Relaxed surfaces of Ta4C3 (R3m)

Miller indices refer to the conventional cell with roughly a = 3.1 Å, c = 30.7 Å. A slab's termination, or an adsorbate's site, needn't be the most stable one. Unless it was free, the lattice is the bulk crystal's, which may come from another functional.

A (11-20) slab with C2Ta12 beyond the crystal's formula (38 C and 60 Ta atoms), relaxed in r2SCAN:
98
Lattice="5.4015 0 0 -1.8005 20.4286 0 0 0 27.3742" pbc="T T F"
Ta -0.143 12.637 7.715
Ta 1.673 10.41 7.86
C 2.738 8.924 8.926
C 0.904 13.962 8.942
Ta 2.687 12.741 9.029
C -0.889 19.101 9.047
Ta 0.773 2.646 9.078
C 4.475 3.798 9.076
Ta 2.749 4.892 9.137
Ta 1.006 7.758 9.111
Ta -0.883 10.241 9.081
Ta 2.928 17.856 9.111
Ta 2.449 0.104 9.223
Ta -0.88 15.122 9.154
C 1.829 19.13 10.416
Ta 0.002 0.02 10.508
Ta 3.562 2.484 10.527
C 1.8 6.404 10.49
C 3.613 16.6 10.547
C 1.761 3.675 10.581
Ta -0.024 5.043 10.62
Ta 3.609 7.717 10.562
C 0.029 8.932 10.58
Ta 1.788 10.248 10.618
Ta -0.004 12.678 10.612
C 3.594 13.876 10.61
Ta 1.764 15.214 10.58
Ta 0.049 17.872 10.603
Ta 0.879 2.474 12.121
C 4.476 3.648 12.145
Ta 2.689 5.036 12.093
C 4.507 6.377 12.136
Ta 0.932 7.661 12.129
C 2.747 8.93 12.123
Ta -0.879 10.192 12.138
Ta 2.704 12.701 12.128
C 0.909 13.893 12.143
Ta -0.897 15.272 12.113
C 0.925 16.596 12.145
Ta 2.727 17.911 12.129
C -0.876 19.164 12.111
Ta 0.897 20.389 12.075
Ta 0.017 0.002 13.687
Ta 3.577 2.466 13.687
C 1.791 3.643 13.687
Ta 0.01 5.01 13.687
C 1.823 6.361 13.687
Ta 3.648 7.65 13.687
C 0.037 8.942 13.687
Ta 1.837 10.191 13.687
Ta 0.005 12.702 13.687
C 3.606 13.893 13.687
Ta 1.814 15.254 13.687
C 3.615 16.613 13.687
Ta 0.043 17.904 13.687
C 1.825 19.183 13.687
C 4.476 3.648 15.229
C 4.507 6.377 15.238
Ta 0.932 7.661 15.246
Ta -0.879 10.192 15.236
Ta 2.704 12.701 15.247
C 0.909 13.893 15.231
C 0.925 16.596 15.23
Ta 2.727 17.911 15.245
Ta 0.879 2.474 15.253
Ta 2.689 5.036 15.281
C 2.747 8.93 15.251
Ta -0.897 15.272 15.261
C -0.876 19.164 15.263
Ta 0.897 20.389 15.299
Ta 3.562 2.484 16.847
C 1.761 3.675 16.793
Ta -0.024 5.043 16.754
Ta 3.609 7.717 16.812
C 0.029 8.932 16.795
Ta 1.788 10.248 16.756
Ta -0.004 12.678 16.762
C 3.594 13.876 16.764
Ta 1.764 15.214 16.794
C 3.613 16.6 16.827
Ta 0.049 17.872 16.771
Ta 0.002 0.02 16.866
C 1.8 6.404 16.884
C 1.829 19.13 16.958
Ta 2.449 0.104 18.151
Ta 2.749 4.892 18.237
Ta -0.88 15.122 18.22
Ta 0.773 2.646 18.296
C 4.475 3.798 18.298
Ta 1.006 7.758 18.263
Ta -0.883 10.241 18.293
Ta 2.687 12.741 18.345
Ta 2.928 17.856 18.263
C -0.889 19.101 18.328
C 2.738 8.924 18.448
C 0.904 13.962 18.432
Ta 1.673 10.41 19.514
Ta -0.143 12.637 19.659

A (11-20) slab with C2Ta2 beyond the crystal's formula (20 C and 26 Ta atoms), relaxed in r2SCAN:
46
Lattice="5.4015 0 0 1.8005 10.2143 0 0 0 25.8149" pbc="T T F"
C 5.193 8.899 7.573
Ta 3.618 7.688 7.686
C 4.542 6.415 8.948
C 4.475 3.612 9.039
Ta 6.261 7.742 9.021
C 2.731 8.989 8.984
Ta 4.498 10.171 9.027
Ta 0.769 2.519 9.123
Ta 2.865 5.066 9.159
Ta 0.053 0.035 10.518
Ta 3.535 2.471 10.517
C 1.755 3.647 10.543
Ta 5.406 5.071 10.525
C 5.445 8.99 10.546
C 1.829 6.382 10.553
Ta 3.61 7.662 10.649
C 4.478 3.644 12.115
Ta 2.717 5.002 12.104
C 4.542 6.375 12.149
Ta 6.368 7.699 12.111
C 2.734 8.985 12.13
Ta 4.54 10.196 12.135
Ta 0.846 2.481 12.155
Ta 3.546 2.481 13.66
C 1.777 3.644 13.7
Ta 5.418 5.002 13.711
C 1.841 6.375 13.666
Ta 3.668 7.699 13.704
C 5.435 8.985 13.685
Ta 1.839 10.196 13.68
Ta 6.311 7.662 15.166
Ta 2.754 0.035 15.297
Ta 0.834 2.471 15.298
C 4.455 3.647 15.272
Ta 2.706 5.071 15.29
C 4.53 6.382 15.262
C 2.744 8.99 15.269
Ta 3.47 2.519 16.692
Ta 5.566 5.066 16.656
C 1.775 3.612 16.776
Ta 3.561 7.742 16.794
C 5.432 8.989 16.831
Ta 1.798 10.171 16.788
C 1.841 6.415 16.867
Ta 6.319 7.688 18.129
C 2.492 8.899 18.242

A (11-20) slab with C2Ta14 beyond the crystal's formula (38 C and 62 Ta atoms), relaxed in r2SCAN:
100
Lattice="5.4015 0 0 -1.8005 20.4286 0 0 0 27.3742" pbc="T T F"
Ta -0.177 12.583 7.688
Ta 1.703 10.39 7.823
Ta 1.883 15.21 7.756
C 2.745 8.913 8.926
C 0.886 16.632 8.895
Ta -0.866 10.209 9.042
Ta 2.738 12.657 9.04
C 0.89 13.86 8.985
Ta 0.752 2.571 9.092
C 4.474 3.765 9.065
Ta 2.759 4.878 9.138
Ta 1.018 7.745 9.103
Ta -0.941 15.262 9.082
Ta 2.649 17.766 9.129
Ta 2.553 0.161 9.28
Ta 0.089 0.025 10.544
Ta 3.559 2.474 10.541
C 1.809 6.391 10.485
C 1.833 19.17 10.469
C 1.757 3.655 10.562
Ta -0.027 5.032 10.608
Ta 3.621 7.709 10.559
C 0.041 8.917 10.569
Ta 1.788 10.241 10.609
Ta 0.007 12.712 10.589
C 3.606 13.884 10.613
Ta 1.801 15.21 10.587
C 3.588 16.612 10.564
Ta 0.05 17.794 10.553
Ta 0.871 2.475 12.121
C 4.481 3.661 12.15
Ta 2.692 5.042 12.089
C 4.518 6.376 12.132
Ta 0.944 7.656 12.125
C 2.759 8.933 12.118
Ta -0.859 10.194 12.119
Ta 2.698 12.691 12.136
Ta -0.899 15.261 12.143
C 0.9 16.621 12.127
Ta 2.727 17.95 12.131
C -0.889 19.187 12.126
Ta 0.914 20.391 12.081
C 0.901 13.884 12.161
Ta 0 0.031 13.687
Ta 3.569 2.489 13.687
C 1.789 3.657 13.687
Ta 0.015 5.015 13.687
C 1.839 6.363 13.687
Ta 3.66 7.654 13.687
C 0.045 8.947 13.687
Ta 1.847 10.189 13.687
Ta -0.009 12.674 13.687
C 3.596 13.89 13.687
Ta 1.798 15.258 13.687
C 3.603 16.619 13.687
Ta 0.02 17.95 13.687
C 1.817 19.195 13.687
C 4.481 3.661 15.225
C 4.518 6.376 15.243
Ta 0.944 7.656 15.249
Ta 2.698 12.691 15.238
C 0.901 13.884 15.213
Ta -0.899 15.261 15.232
C 0.9 16.621 15.247
Ta 2.727 17.95 15.243
C -0.889 19.187 15.248
Ta 0.871 2.475 15.254
Ta 2.692 5.042 15.285
C 2.759 8.933 15.256
Ta -0.859 10.194 15.255
Ta 0.914 20.391 15.294
Ta 0.089 0.025 16.83
Ta 3.559 2.474 16.834
C 1.757 3.655 16.812
Ta -0.027 5.032 16.766
Ta 3.621 7.709 16.815
C 0.041 8.917 16.805
Ta 1.788 10.241 16.765
Ta 0.007 12.712 16.785
C 3.606 13.884 16.761
Ta 1.801 15.21 16.787
C 3.588 16.612 16.81
Ta 0.05 17.794 16.822
C 1.809 6.391 16.889
C 1.833 19.17 16.905
Ta 2.553 0.161 18.095
Ta 2.759 4.878 18.236
Ta 2.649 17.766 18.245
Ta 0.752 2.571 18.282
C 4.474 3.765 18.31
Ta 1.018 7.745 18.271
Ta -0.866 10.209 18.332
Ta 2.738 12.657 18.334
Ta -0.941 15.262 18.292
C 2.745 8.913 18.448
C 0.89 13.86 18.389
C 0.886 16.632 18.479
Ta 1.703 10.39 19.551
Ta 1.883 15.21 19.619
Ta -0.177 12.583 19.686

A (11-20) slab (21 C and 28 Ta atoms), relaxed in r2SCAN:
49
Lattice="5.4015 0 0 1.8005 10.2143 0 0 0 24.2556" pbc="T T F"
C 1.814 3.587 7.463
C 1.871 6.429 7.451
C 5.337 8.997 7.482
Ta 5.189 0.023 7.58
Ta 3.495 2.458 7.617
Ta 5.725 5.073 7.562
Ta 3.569 7.692 7.621
C 4.508 6.399 8.95
Ta 2.679 0.012 8.989
Ta 0.875 2.468 8.974
C 4.519 3.662 8.951
Ta 2.75 5.03 8.98
Ta 6.296 7.667 8.964
C 2.68 8.966 8.979
Ta 5.43 5.017 10.514
Ta 3.598 2.484 10.592
C 1.802 3.64 10.57
C 1.813 6.369 10.583
Ta 3.605 7.715 10.588
C 5.383 8.96 10.584
Ta 7.157 10.178 10.551
Ta 2.677 0.022 12.128
Ta 0.897 2.474 12.128
C 4.531 3.66 12.128
Ta 2.743 5.012 12.128
C 4.517 6.37 12.128
Ta 6.301 7.674 12.128
C 2.684 8.965 12.128
Ta 3.598 2.484 13.664
C 1.802 3.64 13.686
Ta 5.43 5.017 13.742
C 1.813 6.369 13.672
Ta 3.605 7.715 13.667
C 5.383 8.96 13.671
Ta 7.157 10.178 13.704
Ta 2.679 0.012 15.267
Ta 0.875 2.468 15.282
C 4.519 3.662 15.304
Ta 2.75 5.03 15.275
C 4.508 6.399 15.306
Ta 6.296 7.667 15.292
C 2.68 8.966 15.277
Ta 3.495 2.458 16.639
Ta 3.569 7.692 16.634
Ta 5.189 0.023 16.675
Ta 5.725 5.073 16.694
C 1.814 3.587 16.793
C 1.871 6.429 16.804
C 5.337 8.997 16.773

A (11-20) slab with CTa8 beyond the crystal's formula (19 C and 32 Ta atoms), relaxed in r2SCAN:
51
Lattice="5.4015 0 0 1.8005 10.2143 0 0 0 27.3742" pbc="T T F"
Ta 3.441 2.42 7.712
Ta 5.274 0.194 7.857
C 4.495 3.744 8.936
C 2.737 8.929 8.929
Ta 0.874 2.52 9.034
Ta 2.72 0.02 9.079
Ta 6.418 7.738 9.104
Ta 2.711 4.904 9.153
C 1.797 6.398 10.495
Ta 5.388 0.023 10.62
Ta 3.588 2.461 10.613
C 1.787 3.662 10.605
Ta 5.363 5 10.572
Ta 3.609 7.713 10.569
C 5.431 8.922 10.569
Ta 0.896 2.482 12.125
C 4.506 3.677 12.143
Ta 2.703 5.057 12.104
C 4.517 6.374 12.128
Ta 6.328 7.641 12.118
C 2.745 8.927 12.122
Ta 4.523 10.191 12.134
Ta 3.597 2.483 13.687
C 1.805 3.668 13.687
Ta 5.416 5.029 13.687
C 1.83 6.366 13.687
Ta 3.65 7.667 13.687
C 5.437 8.942 13.687
Ta 1.831 10.189 13.687
Ta 0.896 2.482 15.249
C 4.506 3.677 15.231
C 4.517 6.374 15.246
Ta 4.523 10.191 15.241
Ta 2.703 5.057 15.27
Ta 6.328 7.641 15.256
C 2.745 8.927 15.253
Ta 5.388 0.023 16.754
Ta 3.588 2.461 16.761
C 1.787 3.662 16.769
Ta 5.363 5 16.802
Ta 3.609 7.713 16.806
C 5.431 8.922 16.805
C 1.797 6.398 16.879
Ta 2.711 4.904 18.221
Ta 2.72 0.02 18.295
Ta 0.874 2.52 18.341
Ta 6.418 7.738 18.27
C 4.495 3.744 18.438
C 2.737 8.929 18.445
Ta 5.274 0.194 19.518
Ta 3.441 2.42 19.662

A (10-17) slab (12 C and 16 Ta atoms), relaxed in RPBE with the first 15 atoms held:
28
Lattice="3.1431 0 0 -1.5715 12.0961 0 0 0 23.2385" pbc="T T F"
C 1.572 8.877 6.249
C 1.572 0.253 6.966
C 1.572 3.421 7.129
Ta 1.572 10.753 7.124
Ta 0 1.753 7.283
Ta 0 8.13 7.339
Ta 0 4.837 7.458
C 0 9.995 8.517
Ta 1.572 0.011 9.345
C 0 1.659 9.395
Ta 1.572 3.268 9.468
C 0 4.833 9.569
Ta 1.572 6.372 9.685
Ta 1.572 9.472 9.905
C 1.572 11.424 10.833
Ta 0 1.452 11.627
C 1.572 3.109 11.713
Ta 0 4.713 11.719
C 1.572 6.273 11.88
Ta 0 7.85 11.991
Ta 0 10.875 12.229
C 1.572 0.793 13.136
Ta 1.572 3.03 13.849
Ta 1.572 6.152 13.986
C 0 4.506 14.094
Ta 1.572 9.196 14.162
C 0 7.717 14.336
Ta 0 0.287 14.403

A (10-17) slab (12 C and 16 Ta atoms), relaxed in RPBE with the first 16 atoms held:
28
Lattice="3.1431 0 0 -1.5715 12.0961 0 0 0 23.2385" pbc="T T F"
Ta 0 0.266 6.311
C 0 7.714 6.397
C 0 4.492 6.617
Ta 1.572 9.195 6.591
Ta 1.572 6.146 6.729
Ta 1.572 3.014 6.869
C 1.572 0.787 7.575
Ta 0 10.901 8.517
Ta 0 7.802 8.737
C 1.572 6.262 8.853
C 1.572 3.088 9.027
Ta 0 4.697 8.954
Ta 0 1.44 9.077
C 1.572 11.424 9.905
Ta 1.572 9.472 10.833
Ta 1.572 6.372 11.053
C 0 4.849 11.148
Ta 1.572 3.27 11.196
Ta 1.572 0.023 11.358
C 0 1.656 11.353
C 0 9.991 12.22
Ta 0 4.834 13.253
Ta 0 1.757 13.443
Ta 0 8.13 13.399
C 1.572 3.424 13.581
Ta 1.572 10.757 13.602
C 1.572 0.259 13.754
C 1.572 8.886 14.486

A (10-17) slab with H added as an adsorbate (24 C, 1 H and 32 Ta atoms), relaxed in RPBE with the first 32 atoms held:
57
Lattice="6.2862 0 0 -1.5715 12.0961 0 0 0 23.2385" pbc="T T F"
Ta 0 0.266 6.311
Ta 3.143 0.266 6.311
C 0 7.714 6.397
C 3.143 7.714 6.397
C 0 4.492 6.617
C 3.143 4.492 6.617
Ta 1.572 9.195 6.591
Ta 4.715 9.195 6.591
Ta 1.572 6.146 6.729
Ta 4.715 6.146 6.729
Ta 1.572 3.014 6.869
Ta 4.715 3.014 6.869
C 1.572 0.787 7.575
C 4.715 0.787 7.575
Ta 0 10.901 8.517
Ta 3.143 10.901 8.517
Ta 0 7.802 8.737
Ta 3.143 7.802 8.737
C 1.572 6.262 8.853
C 4.715 6.262 8.853
C 1.572 3.088 9.027
C 4.715 3.088 9.027
Ta 0 4.697 8.954
Ta 3.143 4.697 8.954
Ta 0 1.44 9.077
Ta 3.143 1.44 9.077
C 1.572 11.424 9.905
C 4.715 11.424 9.905
Ta 1.572 9.472 10.833
Ta 4.715 9.472 10.833
Ta 1.572 6.372 11.053
Ta 4.715 6.372 11.053
C 0 4.849 11.147
C 3.143 4.849 11.147
Ta 1.571 3.269 11.196
Ta 4.716 3.27 11.196
Ta 1.573 0.012 11.371
Ta 4.713 0.012 11.371
C 0 1.652 11.362
C 3.144 1.65 11.359
C -0.002 9.992 12.227
C 3.145 9.992 12.227
Ta 0.001 4.84 13.247
Ta 3.142 4.849 13.246
Ta 0.001 1.784 13.446
Ta 3.143 1.8 13.44
Ta -0.013 8.132 13.353
Ta 3.157 8.131 13.352
C 1.571 3.434 13.585
C 4.715 3.436 13.583
Ta 1.571 10.822 13.582
Ta 4.714 10.763 13.603
C 1.569 0.27 13.756
C 4.716 0.27 13.756
C 4.715 8.817 14.452
C 1.572 8.881 14.564
H 1.572 8.941 15.664

A (10-17) slab with H added as an adsorbate (24 C, 1 H and 32 Ta atoms), relaxed in RPBE with the first 32 atoms held:
57
Lattice="6.2862 0 0 -1.5715 12.0961 0 0 0 23.2385" pbc="T T F"
Ta 0 0.266 6.311
Ta 3.143 0.266 6.311
C 0 7.714 6.397
C 3.143 7.714 6.397
C 0 4.492 6.617
C 3.143 4.492 6.617
Ta 1.572 9.195 6.591
Ta 4.715 9.195 6.591
Ta 1.572 6.146 6.729
Ta 4.715 6.146 6.729
Ta 1.572 3.014 6.869
Ta 4.715 3.014 6.869
C 1.572 0.787 7.575
C 4.715 0.787 7.575
Ta 0 10.901 8.517
Ta 3.143 10.901 8.517
Ta 0 7.802 8.737
Ta 3.143 7.802 8.737
C 1.572 6.262 8.853
C 4.715 6.262 8.853
C 1.572 3.088 9.027
C 4.715 3.088 9.027
Ta 0 4.697 8.954
Ta 3.143 4.697 8.954
Ta 0 1.44 9.077
Ta 3.143 1.44 9.077
C 1.572 11.424 9.905
C 4.715 11.424 9.905
Ta 1.572 9.472 10.833
Ta 4.715 9.472 10.833
Ta 1.572 6.372 11.053
Ta 4.715 6.372 11.053
C 3.143 4.849 11.146
Ta 1.572 3.277 11.195
Ta 4.714 3.271 11.195
C 0 4.846 11.168
Ta 1.569 0.032 11.35
C 3.144 1.658 11.35
Ta 4.717 0.022 11.356
C 0 1.663 11.356
C 0 9.997 12.206
C 3.143 9.997 12.215
Ta 3.145 4.82 13.239
Ta -0.001 4.873 13.304
Ta 3.145 1.744 13.435
Ta -0.001 1.764 13.444
Ta 3.143 8.144 13.378
Ta -0.001 8.078 13.455
C 1.565 3.422 13.567
C 4.723 3.423 13.566
Ta 1.562 10.746 13.59
Ta 4.724 10.751 13.591
C 1.571 0.255 13.748
C 4.715 0.253 13.749
H 0.002 6.367 14.462
C 1.585 8.885 14.486
C 4.7 8.885 14.486

A (10-17) slab with H added as an adsorbate (24 C, 1 H and 32 Ta atoms), relaxed in RPBE with the first 30 atoms held:
57
Lattice="6.2862 0 0 -1.5715 12.0961 0 0 0 23.2385" pbc="T T F"
C 1.572 8.877 6.249
C 4.715 8.877 6.249
C 1.572 0.253 6.966
C 4.715 0.253 6.966
C 1.572 3.421 7.129
C 4.715 3.421 7.129
Ta 1.572 10.753 7.124
Ta 4.715 10.753 7.124
Ta 0 1.753 7.283
Ta 3.143 1.753 7.283
Ta 0 8.13 7.339
Ta 3.143 8.13 7.339
Ta 0 4.837 7.458
Ta 3.143 4.837 7.458
C 0 9.995 8.517
C 3.143 9.995 8.517
Ta 1.572 0.011 9.345
Ta 4.715 0.011 9.345
C 0 1.659 9.395
C 3.143 1.659 9.395
Ta 1.572 3.268 9.468
Ta 4.715 3.268 9.468
C 0 4.833 9.569
C 3.143 4.833 9.569
Ta 1.572 6.372 9.685
Ta 4.715 6.372 9.685
Ta 1.572 9.472 9.905
Ta 4.715 9.472 9.905
C 1.572 11.424 10.833
C 4.715 11.424 10.833
Ta 0.001 1.451 11.621
Ta 3.143 1.453 11.637
C 1.572 3.113 11.712
C 4.714 3.112 11.713
Ta 0.003 4.717 11.721
Ta 3.14 4.717 11.72
C 1.571 6.276 11.88
C 4.714 6.277 11.878
Ta -0.002 7.858 11.989
Ta 3.144 7.857 11.988
Ta 0 10.872 12.225
Ta 3.143 10.871 12.225
C 1.577 0.794 13.138
C 4.709 0.794 13.137
Ta 1.572 3.031 13.845
Ta 4.714 3.026 13.846
Ta 4.714 6.138 13.981
Ta 1.571 6.167 13.986
C -0.001 4.507 14.091
C 3.144 4.507 14.09
Ta 4.715 9.179 14.091
C 0.008 7.721 14.327
C 3.135 7.721 14.327
Ta 1.572 9.231 14.288
Ta 3.144 0.229 14.412
Ta 0 0.303 14.393
H 1.57 10.723 15.552

A (10-17) slab with OH added as an adsorbate (24 C, 1 H, 1 O and 32 Ta atoms), relaxed in RPBE with the first 30 atoms held:
58
Lattice="6.2862 0 0 -1.5715 12.0961 0 0 0 23.2385" pbc="T T F"
C 1.572 8.877 6.249
C 4.715 8.877 6.249
C 1.572 0.253 6.966
C 4.715 0.253 6.966
C 1.572 3.421 7.129
C 4.715 3.421 7.129
Ta 1.572 10.753 7.124
Ta 4.715 10.753 7.124
Ta 0 1.753 7.283
Ta 3.143 1.753 7.283
Ta 0 8.13 7.339
Ta 3.143 8.13 7.339
Ta 0 4.837 7.458
Ta 3.143 4.837 7.458
C 0 9.995 8.517
C 3.143 9.995 8.517
Ta 1.572 0.011 9.345
Ta 4.715 0.011 9.345
C 0 1.659 9.395
C 3.143 1.659 9.395
Ta 1.572 3.268 9.468
Ta 4.715 3.268 9.468
C 0 4.833 9.569
C 3.143 4.833 9.569
Ta 1.572 6.372 9.685
Ta 4.715 6.372 9.685
Ta 1.572 9.472 9.905
Ta 4.715 9.472 9.905
C 1.572 11.424 10.833
C 4.715 11.424 10.833
Ta 3.143 1.449 11.623
Ta 0.001 1.454 11.634
C 1.57 3.113 11.712
C 4.716 3.112 11.709
Ta -0.003 4.715 11.719
Ta 3.144 4.715 11.721
C 1.57 6.275 11.875
C 4.713 6.273 11.881
Ta 0 7.854 11.984
Ta 3.141 7.856 11.985
Ta -0.003 10.869 12.228
Ta 3.148 10.868 12.234
C 1.564 0.797 13.136
C 4.723 0.798 13.13
Ta 1.571 3.031 13.844
Ta 4.714 3.03 13.842
Ta 1.569 6.138 13.981
Ta 4.713 6.155 13.986
C -0.001 4.505 14.09
C 3.142 4.505 14.095
Ta 1.567 9.183 14.069
C -0.014 7.716 14.33
C 3.15 7.714 14.325
Ta 4.711 9.201 14.325
Ta -0.002 0.23 14.417
Ta 3.144 0.29 14.377
O 4.743 10.723 15.883
H -0.662 10.711 16.307

A (10-17) slab with OH added as an adsorbate (24 C, 1 H, 1 O and 32 Ta atoms), relaxed in RPBE with the first 32 atoms held:
58
Lattice="6.2862 0 0 -1.5715 12.0961 0 0 0 23.2385" pbc="T T F"
Ta 0 0.266 6.311
Ta 3.143 0.266 6.311
C 0 7.714 6.397
C 3.143 7.714 6.397
C 0 4.492 6.617
C 3.143 4.492 6.617
Ta 1.572 9.195 6.591
Ta 4.715 9.195 6.591
Ta 1.572 6.146 6.729
Ta 4.715 6.146 6.729
Ta 1.572 3.014 6.869
Ta 4.715 3.014 6.869
C 1.572 0.787 7.575
C 4.715 0.787 7.575
Ta 0 10.901 8.517
Ta 3.143 10.901 8.517
Ta 0 7.802 8.737
Ta 3.143 7.802 8.737
C 1.572 6.262 8.853
C 4.715 6.262 8.853
C 1.572 3.088 9.027
C 4.715 3.088 9.027
Ta 0 4.697 8.954
Ta 3.143 4.697 8.954
Ta 0 1.44 9.077
Ta 3.143 1.44 9.077
C 1.572 11.424 9.905
C 4.715 11.424 9.905
Ta 1.572 9.472 10.833
Ta 4.715 9.472 10.833
Ta 1.572 6.372 11.053
Ta 4.715 6.372 11.053
C -0.001 4.85 11.136
Ta 1.576 3.276 11.194
Ta 4.706 3.284 11.195
C 3.141 4.847 11.176
C -0.001 1.662 11.347
Ta 1.576 0.024 11.354
Ta 4.712 0.03 11.353
C 3.143 1.664 11.354
C 0.005 10.009 12.212
C 3.145 9.999 12.211
Ta -0.01 4.829 13.221
Ta 0.002 1.747 13.431
Ta 3.141 1.764 13.443
Ta 3.123 4.869 13.359
Ta 0.01 8.163 13.358
C 4.699 3.416 13.549
Ta 3.17 8.107 13.485
C 1.57 3.42 13.559
Ta 1.584 10.76 13.593
Ta 4.713 10.762 13.589
C 4.714 0.262 13.748
C 1.574 0.259 13.755
C 1.555 8.89 14.49
C 4.761 8.914 14.496
O 3.122 6.296 14.837
H 2.328 6.424 15.384

A (10-17) slab with OH added as an adsorbate (24 C, 1 H, 1 O and 32 Ta atoms), relaxed in RPBE with the first 30 atoms held:
58
Lattice="6.2862 0 0 -1.5715 12.0961 0 0 0 23.2385" pbc="T T F"
C 1.572 8.877 6.249
C 4.715 8.877 6.249
C 1.572 0.253 6.966
C 4.715 0.253 6.966
C 1.572 3.421 7.129
C 4.715 3.421 7.129
Ta 1.572 10.753 7.124
Ta 4.715 10.753 7.124
Ta 0 1.753 7.283
Ta 3.143 1.753 7.283
Ta 0 8.13 7.339
Ta 3.143 8.13 7.339
Ta 0 4.837 7.458
Ta 3.143 4.837 7.458
C 0 9.995 8.517
C 3.143 9.995 8.517
Ta 1.572 0.011 9.345
Ta 4.715 0.011 9.345
C 0 1.659 9.395
C 3.143 1.659 9.395
Ta 1.572 3.268 9.468
Ta 4.715 3.268 9.468
C 0 4.833 9.569
C 3.143 4.833 9.569
Ta 1.572 6.372 9.685
Ta 4.715 6.372 9.685
Ta 1.572 9.472 9.905
Ta 4.715 9.472 9.905
C 1.572 11.424 10.833
C 4.715 11.424 10.833
Ta 0.008 1.44 11.644
Ta 3.136 1.44 11.645
C 1.572 3.111 11.692
C 4.716 3.098 11.712
Ta -0.005 4.702 11.712
Ta 3.149 4.699 11.711
C 1.572 6.257 11.871
C 4.715 6.259 11.872
Ta 0 7.839 11.967
Ta 3.143 7.835 11.979
Ta 0.001 10.879 12.24
Ta 3.144 10.91 12.255
C 4.714 0.792 13.147
C 1.572 0.806 13.165
Ta 1.571 3.051 13.803
Ta 4.714 3.015 13.851
Ta 1.573 6.133 13.971
Ta 4.715 6.129 13.975
C -0.005 4.497 14.088
C 3.149 4.496 14.089
Ta 1.58 9.158 14.094
Ta 4.709 9.156 14.095
C 0.001 7.699 14.313
C 3.145 7.689 14.325
Ta 0.043 0.295 14.468
Ta 3.098 0.29 14.469
O 1.572 0.129 16.061
H 1.575 0.859 16.703

A (0001) slab (3 C and 4 Ta atoms), relaxed in RPBE with the first 4 atoms held:
7
Lattice="3.1431 0 0 -1.5715 2.722 0 0 0 22.6721" pbc="T T F"
Ta 0 0 6.233
C 1.572 0.907 7.365
Ta 0 1.815 8.737
C 1.572 0.907 10.113
Ta 0 0 11.45
C 0 1.815 12.755
Ta 1.572 0.907 13.943

A (0001) slab with H added as an adsorbate (9 C, 1 H and 12 Ta atoms), relaxed in RPBE with the first 12 atoms held:
22
Lattice="0 5.444 0 -4.7146 2.722 0 0 0 22.6721" pbc="T T F"
Ta 0 0 6.233
Ta -1.572 2.722 6.233
Ta -3.143 5.444 6.233
C -1.572 0.907 7.365
C -3.143 3.629 7.365
C 0 3.629 7.365
Ta -3.143 1.815 8.737
Ta 0 1.815 8.737
Ta -1.572 4.537 8.737
C -1.572 0.907 10.113
C -3.143 3.629 10.113
C 0 3.629 10.113
Ta 0 0 11.417
Ta -1.571 2.722 11.454
Ta -3.143 5.444 11.454
C -3.161 1.825 12.743
C 0 1.794 12.743
C -1.554 4.547 12.743
Ta -1.568 0.905 13.937
Ta -3.148 3.627 13.938
Ta 0 3.635 13.938
H 0 0 14.953

A (0001) slab with H added as an adsorbate (9 C, 1 H and 12 Ta atoms), relaxed in RPBE with the first 12 atoms held:
22
Lattice="0 5.444 0 -4.7146 2.722 0 0 0 22.6721" pbc="T T F"
Ta -1.572 0.907 6.235
Ta -3.143 3.629 6.235
Ta 0 3.629 6.235
C -3.143 1.815 7.422
C 0 1.815 7.422
C -1.572 4.537 7.422
Ta 0 0 8.728
Ta -1.572 2.722 8.728
Ta -3.143 5.444 8.728
C -1.572 0.907 10.059
C -3.143 3.629 10.059
C 0 3.629 10.059
Ta -3.143 1.815 11.435
Ta 0 1.815 11.435
Ta -1.572 4.537 11.424
C -3.126 3.64 12.8
C -0.018 3.64 12.8
C -1.572 6.331 12.8
Ta -4.712 2.724 13.947
Ta -1.572 2.719 13.947
Ta -3.146 5.446 13.948
H -1.571 4.536 14.977

A (0001) slab with OH added as an adsorbate (9 C, 1 H, 1 O and 12 Ta atoms), relaxed in RPBE with the first 12 atoms held:
23
Lattice="0 5.444 0 -4.7146 2.722 0 0 0 22.6721" pbc="T T F"
Ta 0 0 6.233
Ta -1.572 2.722 6.233
Ta -3.143 5.444 6.233
C -1.572 0.907 7.365
C -3.143 3.629 7.365
C 0 3.629 7.365
Ta -3.143 1.815 8.737
Ta 0 1.815 8.737
Ta -1.572 4.537 8.737
C -1.572 0.907 10.113
C -3.143 3.629 10.113
C 0 3.629 10.113
Ta -0.008 0.005 11.431
Ta -1.564 2.727 11.431
Ta -3.143 5.435 11.432
C -3.143 1.815 12.71
C 0 1.815 12.757
C -1.572 4.537 12.757
Ta -1.586 0.916 13.949
Ta -3.143 3.613 13.949
Ta -4.7 6.36 13.948
O -3.144 7.258 15.345
H -3.145 7.258 16.314

A (0001) slab with OH added as an adsorbate (9 C, 1 H, 1 O and 12 Ta atoms), relaxed in RPBE with the first 12 atoms held:
23
Lattice="0 5.444 0 -4.7146 2.722 0 0 0 22.6721" pbc="T T F"
Ta -1.572 0.907 6.235
Ta -3.143 3.629 6.235
Ta 0 3.629 6.235
C -3.143 1.815 7.422
C 0 1.815 7.422
C -1.572 4.537 7.422
Ta 0 0 8.728
Ta -1.572 2.722 8.728
Ta -3.143 5.444 8.728
C -1.572 0.907 10.059
C -3.143 3.629 10.059
C 0 3.629 10.059
Ta -3.139 1.817 11.426
Ta 0 1.81 11.426
Ta -1.575 4.539 11.426
C -1.571 0.907 12.823
C -3.143 3.629 12.823
C 0 3.629 12.781
Ta -1.561 2.728 13.975
Ta -3.154 5.45 13.975
Ta 0 5.431 13.975
O 0 3.626 15.376
H 0 3.626 16.343

A (0001) slab with OH added as an adsorbate (9 C, 1 H, 1 O and 12 Ta atoms), relaxed in RPBE with the first 12 atoms held:
23
Lattice="0 5.444 0 -4.7146 2.722 0 0 0 22.6721" pbc="T T F"
Ta 0 0 6.233
Ta -1.572 2.722 6.233
Ta -3.143 5.444 6.233
C -1.572 0.907 7.365
C -3.143 3.629 7.365
C 0 3.629 7.365
Ta -3.143 1.815 8.737
Ta 0 1.815 8.737
Ta -1.572 4.537 8.737
C -1.572 0.907 10.113
C -3.143 3.629 10.113
C 0 3.629 10.113
Ta 0 0 11.403
Ta -1.572 2.722 11.466
Ta -3.143 5.444 11.466
C -3.162 1.826 12.74
C 0 1.793 12.74
C -1.553 4.548 12.74
Ta -1.565 0.904 13.932
Ta -3.149 3.626 13.933
Ta 0 3.636 13.931
O -0.001 5.442 15.328
H -0.001 5.443 16.294
